Relaxed surfaces of Nb3AlMg2B12 (P6/mmm)

Miller indices refer to the conventional cell with roughly a = 5.2 Å, c = 7.0 Å. A slab's termination, or an adsorbate's site, needn't be the most stable one. Unless it was free, the lattice is the bulk crystal's, which may come from another functional.

A (0001) slab (4 Al, 48 B, 8 Mg and 12 Nb atoms), relaxed in r2SCAN:
72
Lattice="5.252 0 0 0 9.0968 0 0 0 28.6823" pbc="T T F"
Mg 0 2.966 7.514
Mg 0 6.131 7.514
Al 0 0 7.64
B 1.763 0 9.174
B 3.489 0 9.174
B 0.896 1.514 9.192
B 4.356 1.514 9.192
B 1.76 3.024 9.167
B 3.492 3.024 9.167
B 0.889 4.548 9.164
B 4.363 4.548 9.164
B 1.76 6.073 9.167
B 3.492 6.073 9.167
B 0.896 7.582 9.192
B 4.356 7.582 9.192
Nb 2.626 4.548 10.836
Nb 0 0 10.871
Nb 2.626 1.516 10.871
Nb 0 3.042 10.862
Nb 0 6.055 10.862
Nb 2.626 7.58 10.871
B 1.746 0 12.615
B 3.506 0 12.615
B 0.874 1.514 12.602
B 4.378 1.514 12.602
B 1.753 3.036 12.604
B 3.499 3.036 12.604
B 0.879 4.548 12.593
B 4.373 4.548 12.593
B 1.753 6.06 12.604
B 3.499 6.06 12.604
B 0.874 7.583 12.602
B 4.378 7.583 12.602
Mg 2.626 1.516 14.342
Mg 0 3.032 14.34
Al 2.626 4.548 14.331
Mg 0 6.065 14.34
Mg 2.626 7.581 14.342
Al 0 0 14.351
B 1.747 0 16.09
B 3.505 0 16.09
B 0.873 1.512 16.078
B 4.379 1.512 16.078
B 1.752 3.034 16.08
B 3.5 3.034 16.08
B 0.88 4.548 16.067
B 4.372 4.548 16.067
B 1.752 6.062 16.08
B 3.5 6.062 16.08
B 0.873 7.585 16.078
B 4.379 7.585 16.078
Nb 0 0 17.846
Nb 2.626 1.506 17.82
Nb 0 3.032 17.811
Nb 2.626 4.548 17.811
Nb 0 6.065 17.811
Nb 2.626 7.59 17.82
B 1.737 0 19.519
B 3.515 0 19.519
B 0.866 1.524 19.516
B 4.386 1.524 19.516
B 1.73 3.034 19.49
B 3.522 3.034 19.49
B 0.863 4.548 19.509
B 4.389 4.548 19.509
B 1.73 6.063 19.49
B 3.522 6.063 19.49
B 0.866 7.573 19.516
B 4.386 7.573 19.516
Al 2.626 4.548 21.043
Mg 2.626 1.583 21.168
Mg 2.626 7.514 21.168

A (0001) slab (2 Al, 24 B, 4 Mg and 6 Nb atoms), relaxed in r2SCAN with the first 18 atoms held:
36
Lattice="5.252 0 0 -2.626 4.5484 0 0 0 26.9402" pbc="T T F"
Nb 0 0 10.866
Nb 2.626 1.516 10.866
Nb 0 3.032 10.866
B 1.747 0 12.599
B 3.505 0 12.599
B -0.873 1.513 12.599
B 0.873 1.513 12.599
B -1.753 3.035 12.599
B 1.753 3.035 12.599
Al 0 0 14.341
Mg 2.626 1.516 14.341
Mg 0 3.032 14.341
B 1.747 0 16.083
B 3.505 0 16.083
B -0.873 1.513 16.083
B 0.873 1.513 16.083
B -1.753 3.035 16.083
B 1.753 3.035 16.083
Mg 2.626 1.516 7.3
Mg 0 3.032 7.3
Al 0 0 7.554
B 1.757 0 9.135
B 3.495 0 9.135
B -0.878 1.521 9.135
B 0.878 1.521 9.135
B -1.748 3.027 9.135
B 1.748 3.027 9.135
Nb 0 0 17.809
Nb 2.626 1.516 17.802
Nb 0 3.032 17.802
B 1.753 0 19.457
B 3.499 0 19.457
B -0.877 1.518 19.457
B 0.877 1.518 19.457
B -1.749 3.03 19.457
B 1.749 3.03 19.457
